Relaxed crystal structures

Ba3Pt2Bi3 (Cmcm), relaxed in r2SCAN+rVV10:
{"group": "Cmcm", "cell": {"a": 4.893, "b": 12.238, "c": 16.617}, "sites": [["Ba", "4c", 0, 0.1294, 0.25], ["Ba", "8f", 0, 0.4176, 0.1094], ["Pt", "8f", 0, 0.2978, 0.6], ["Bi", "4c", 0, 0.825, 0.25], ["Bi", "8f", 0, 0.14, 0.033]]}

Ba6Pt3Bi (P21/m), relaxed in r2SCAN+rVV10:
{"group": "P2_1/m", "cell": {"a": 12.762, "b": 4.73, "c": 13.23, "beta": 107.96}, "sites": [["Ba", "2e", 0.0297, 0.25, 0.3943], ["Ba", "2e", 0.1054, 0.25, 0.9438], ["Ba", "2e", 0.3685, 0.25, 0.5389], ["Ba", "2e", 0.5798, 0.25, 0.9117], ["Ba", "2e", 0.7121, 0.25, 0.2409], ["Ba", "2e", 0.783, 0.25, 0.737], ["Pt", "2e", 0.0461, 0.25, 0.1641], ["Pt", "2e", 0.3411, 0.25, 0.9155], ["Pt", "2e", 0.8173, 0.25, 0.5016], ["Bi", "2e", 0.4462, 0.25, 0.299]]}

BaH2 (Pnma), no spin, relaxed in r2SCAN+rVV10:
{"group": "Pnma", "cell": {"a": 6.738, "b": 4.133, "c": 7.822}, "sites": [["Ba", "4c", 0.2397, 0.25, 0.1133], ["H", "4c", 0.3529, 0.25, 0.4291], ["H", "4c", 0.9718, 0.25, 0.6828]]}

BaPt2 (Fd-3m), relaxed in r2SCAN+rVV10:
{"group": "Fd-3m", "origin": 2, "cell": {"a": 7.944}, "sites": [["Ba", "8a", 0.125, 0.125, 0.125], ["Pt", "16d", 0.5, 0.5, 0.5]]}

Ba8Pt5 (Amm2), relaxed in r2SCAN+rVV10:
{"group": "Amm2", "cell": {"a": 4.459, "b": 22.908, "c": 8.673}, "sites": [["Ba", "2a", 0, 0, 0], ["Ba", "2b", 0.5, 0, 0.3771], ["Ba", "4d", 0, 0.1035, 0.6452], ["Ba", "4d", 0, 0.2264, 0.378], ["Ba", "4e", 0.5, 0.1486, 0.0614], ["Pt", "2b", 0.5, 0, 0.7439], ["Pt", "4d", 0, 0.0938, 0.264], ["Pt", "4e", 0.5, 0.2133, 0.6739]]}

Ba3Pt (Cmmm), relaxed in r2SCAN+rVV10:
{"group": "Cmmm", "cell": {"a": 6.391, "b": 13.916, "c": 4.503}, "sites": [["Ba", "2a", 0, 0, 0], ["Ba", "4j", 0, 0.3497, 0.5], ["Pt", "2b", 0.5, 0, 0]]}

Ba7Pt5 (C2/m), relaxed in r2SCAN+rVV10:
{"group": "C2/m", "cell": {"a": 14.812, "b": 4.393, "c": 13.218, "beta": 105.56}, "sites": [["Ba", "2a", 0, 0, 0], ["Ba", "4i", 0.1554, 0, 0.5487], ["Ba", "4i", 0.2385, 0, 0.8552], ["Ba", "4i", 0.4607, 0, 0.7166], ["Pt", "2d", 0, 0.5, 0.5], ["Pt", "4i", 0.1941, 0, 0.3118], ["Pt", "4i", 0.3828, 0, 0.0738]]}

BaPt (P63/mmc), relaxed in r2SCAN+rVV10:
{"group": "P6_3/mmc", "cell": {"a": 5.044, "c": 5.423}, "sites": [["Ba", "2c", "1/3", "2/3", 0.25], ["Pt", "2a", 0, 0, 0]]}

BaPt5 (P6/mmm), relaxed in r2SCAN+rVV10:
{"group": "P6/mmm", "cell": {"a": 5.539, "c": 4.313}, "sites": [["Ba", "1a", 0, 0, 0], ["Pt", "2c", "1/3", "2/3", 0], ["Pt", "3g", 0.5, 0, 0.5]]}

Pt2Bi5 (C2/c), relaxed in r2SCAN+rVV10:
{"group": "C2/c", "cell": {"a": 16.609, "b": 6.84, "c": 6.7, "beta": 97.2}, "sites": [["Pt", "8f", 0.1474, 0.2473, 0.2878], ["Bi", "4e", 0, 0.0536, 0.25], ["Bi", "8f", 0.0895, 0.4027, 0.9142], ["Bi", "8f", 0.1953, 0.1258, 0.6818]]}

PtBi2 (Pa-3), relaxed in r2SCAN+rVV10:
{"group": "Pa-3", "cell": {"a": 6.734}, "sites": [["Pt", "4a", 0, 0, 0], ["Bi", "8c", 0.3709, 0.3709, 0.3709]]}

PtBi2 (P31m), relaxed in r2SCAN+rVV10:
{"group": "P31m", "cell": {"a": 6.597, "c": 6.207}, "sites": [["Pt", "3c", 0.2653, 0, 0.363], ["Bi", "1a", 0, 0, 0.0244], ["Bi", "2b", "2/3", "1/3", 0.1454], ["Bi", "3c", 0.6124, 0, 0.6343]]}

Ba8Pt5 (Amm2), relaxed in r2SCAN:
{"group": "Amm2", "cell": {"a": 4.497, "b": 23.112, "c": 8.77}, "sites": [["Ba", "2a", 0, 0, 0], ["Ba", "2b", 0.5, 0, 0.3778], ["Ba", "4d", 0, 0.1037, 0.6459], ["Ba", "4d", 0, 0.2269, 0.3783], ["Ba", "4e", 0.5, 0.1484, 0.0663], ["Pt", "2b", 0.5, 0, 0.7433], ["Pt", "4d", 0, 0.0936, 0.2653], ["Pt", "4e", 0.5, 0.2141, 0.6739]]}
